Relaxed surfaces of Sc3SbTe3 (P21/m)

Miller indices refer to the conventional cell with roughly a = 8.3 Å, b = 4.1 Å, c = 11.6 Å, beta = 89.9°. A slab's termination, or an adsorbate's site, needn't be the most stable one. Unless it was free, the lattice is the bulk crystal's, which may come from another functional.

A (001) slab with O added as an adsorbate (1 O, 4 Sb, 12 Sc and 12 Te atoms), relaxed in RPBE with the first 14 atoms held:
29
Lattice="8.3777 0 0 0 8.5447 0 0 0 23.8504" pbc="T T F"
Te 3.142 7.604 6.132
Te 7.33 7.604 6.132
Te 3.142 3.109 6.189
Te 7.33 3.109 6.189
Sc 1.047 1.083 6.46
Sc 5.236 1.083 6.46
Sc 3.142 3.176 9.025
Sc 7.33 3.176 9.025
Sc 3.142 7.488 8.961
Sc 7.33 7.488 8.961
Te 1.047 5.334 9.253
Te 5.236 5.334 9.253
Sb 1.047 1.056 9.36
Sb 5.236 1.056 9.36
Sb 3.707 8.246 11.634
Sb 7.432 7.508 12.049
Te 3.266 3.188 12.077
Te 7.49 3.383 12.065
Sc 1.067 1.135 12.354
Sc 5.007 5.613 12.378
Sc 1.351 5.423 12.568
Sc 5.632 1.391 12.965
O 3.105 6.355 13.016
Sc 3.191 7.052 14.909
Sc 7.466 7.325 14.952
Te 1.242 0.755 15.148
Te 5.44 5.225 15.202
Te 1.033 5.207 15.415
Te 5.291 0.639 15.6

A (001) slab with O added as an adsorbate (1 O, 4 Sb, 12 Sc and 12 Te atoms), relaxed in RPBE with the first 14 atoms held:
29
Lattice="8.3777 0 0 0 8.5447 0 0 0 23.8504" pbc="T T F"
Te 3.142 7.604 6.132
Te 7.33 7.604 6.132
Te 3.142 3.109 6.189
Te 7.33 3.109 6.189
Sc 1.047 1.083 6.46
Sc 5.236 1.083 6.46
Sc 3.142 3.176 9.025
Sc 7.33 3.176 9.025
Sc 3.142 7.488 8.961
Sc 7.33 7.488 8.961
Te 1.047 5.334 9.253
Te 5.236 5.334 9.253
Sb 1.047 1.056 9.36
Sb 5.236 1.056 9.36
Sb 7.347 7.478 11.936
Sb 3.162 7.526 12.035
Te 3.163 3.209 12.104
Te 7.3 3.198 12.103
Sc 1.075 1.085 12.274
Sc 1.028 5.335 12.318
Sc 5.222 5.399 12.285
Sc 5.345 1.018 13.101
O 6.33 0.605 14.664
Sc 7.325 7.507 14.816
Sc 2.924 7.223 14.885
Te 0.963 1.205 15.241
Te 0.902 5.326 15.211
Te 5.212 5.547 15.189
Te 3.715 1.249 15.738

A (001) slab (4 Sb, 12 Sc and 12 Te atoms), relaxed in RPBE with the first 14 atoms held:
28
Lattice="8.3777 0 0 0 8.5447 0 0 0 23.8504" pbc="T T F"
Te 3.142 7.604 6.132
Te 7.33 7.604 6.132
Te 3.142 3.109 6.189
Te 7.33 3.109 6.189
Sc 1.047 1.083 6.46
Sc 5.236 1.083 6.46
Sc 3.142 3.176 9.025
Sc 7.33 3.176 9.025
Sc 3.142 7.488 8.961
Sc 7.33 7.488 8.961
Te 1.047 5.334 9.253
Te 5.236 5.334 9.253
Sb 1.047 1.056 9.36
Sb 5.236 1.056 9.36
Sb 3.144 7.491 11.985
Sb 7.332 7.491 11.983
Te 3.144 3.213 12.095
Te 7.335 3.216 12.095
Sc 1.05 5.373 12.319
Sc 5.238 5.373 12.318
Sc 1.05 1.059 12.378
Sc 5.239 1.06 12.379
Sc 3.149 7.469 14.883
Sc 7.335 7.468 14.881
Te 1.052 0.948 15.208
Te 5.243 0.949 15.207
Te 1.053 5.445 15.155
Te 5.242 5.444 15.157
